Relaxed surfaces of EuUS2 (R-3m)

Miller indices refer to the conventional cell with roughly a = 4.0 Å, c = 19.9 Å. A slab's termination, or an adsorbate's site, needn't be the most stable one. Unless it was free, the lattice is the bulk crystal's, which may come from another functional.

A (10-14) slab (4 Eu, 8 S and 4 U atoms, net moment 40.4 μB), relaxed in r2SCAN:
16
Lattice="3.9878 0 0 0 8.2111 0 0 0 24.0771" pbc="T T F"
S 0 4.071 7.605
S 0 8.058 7.682
Eu 1.994 1.942 7.76
U 1.994 6.073 7.999
S 1.994 1.815 10.572
Eu 0 3.89 10.569
S 1.994 5.976 10.679
U 0 8.019 10.665
U 1.994 1.665 13.413
S 0 3.707 13.398
Eu 1.994 5.794 13.509
S 0 7.869 13.506
U 0 3.611 16.078
Eu 0 7.742 16.317
S 1.994 1.625 16.395
S 1.994 5.613 16.472

A (10-17) slab (10 Eu, 20 S and 10 U atoms, net moment 25.7 μB), relaxed in r2SCAN:
40
Lattice="3.9878 0 0 0 21.086 0 0 0 26.5947" pbc="T T F"
Eu 1.994 2.484 7.825
S 0 0.517 8.331
S 1.994 10.947 8.397
U 0 9.186 8.909
S 1.994 7.219 9.217
U 1.994 19.781 9.17
S 0 17.781 9.337
Eu 0 5.208 9.881
Eu 1.994 15.794 10.01
S 1.994 3.236 10.547
S 0 13.808 10.511
U 1.994 11.884 11.034
U 0 1.326 11.167
S 0 9.885 11.548
S 1.994 20.473 11.757
Eu 1.994 7.853 12.102
Eu 0 18.461 12.233
S 0 5.879 12.68
S 1.994 16.461 12.783
U 1.994 3.967 13.297
U 0 14.51 13.297
S 1.994 12.559 13.812
S 0 2.056 13.915
Eu 0 10.559 14.361
Eu 1.994 0.081 14.493
S 1.994 8.548 14.838
S 0 19.135 15.047
U 0 6.609 15.428
U 1.994 17.136 15.561
S 1.994 4.698 16.048
S 0 15.213 16.084
Eu 1.994 13.226 16.584
Eu 0 2.727 16.714
S 0 11.239 17.258
S 1.994 0.716 17.377
U 1.994 9.239 17.425
U 0 19.834 17.685
S 1.994 18.073 18.198
S 0 7.418 18.263
Eu 1.994 5.45 18.77

A (10-17) slab (5 Eu, 10 S and 5 U atoms, net moment 45.1 μB), relaxed in r2SCAN with the first 8 atoms held:
20
Lattice="3.9878 0 0 -1.9939 10.543 0 0 0 26.0115" pbc="T T F"
S 1.994 7.278 11.017
Eu 0 5.279 11.601
S 1.994 3.281 12.184
U 0 1.328 12.714
S 0 9.917 13.244
Eu 1.994 7.919 13.828
S 0 5.921 14.411
U 1.994 3.967 14.941
S -0.006 8.295 7.854
U 1.99 6.552 8.408
S -0.007 4.579 8.709
Eu 1.987 2.604 9.424
S -0.011 0.628 9.932
U -0.008 9.27 10.476
S -0.01 2.037 15.481
Eu 1.993 0.027 16.067
S 1.997 8.571 16.724
U 0.006 6.594 16.99
S 2.004 4.763 17.793
Eu 0.004 2.783 18.214

A (1 0 -1 10) slab (6 Eu, 12 S and 6 U atoms, net moment 42.8 μB), relaxed in r2SCAN:
24
Lattice="3.9878 0 0 0 13.3694 0 0 0 25.9371" pbc="T T F"
S 1.994 11.406 7.933
Eu 1.994 2.853 8.626
U 0 9.748 8.767
S 1.994 7.798 9.32
S 0 1.112 9.519
Eu 0 5.94 10.275
U 1.994 12.695 10.394
S 1.994 4.048 11.162
S 0 10.809 11.248
U 0 2.284 12.14
Eu 1.994 8.865 12.076
S 0 6.986 12.936
S 1.994 0.46 13.001
U 1.994 5.163 13.798
Eu 0 11.951 13.861
S 1.994 10.007 14.689
S 0 3.398 14.775
U 0 8.121 15.543
Eu 1.994 1.507 15.662
S 1.994 6.335 16.418
S 0 13.018 16.617
U 1.994 11.068 17.17
Eu 0 4.593 17.311
S 0 9.41 18.004
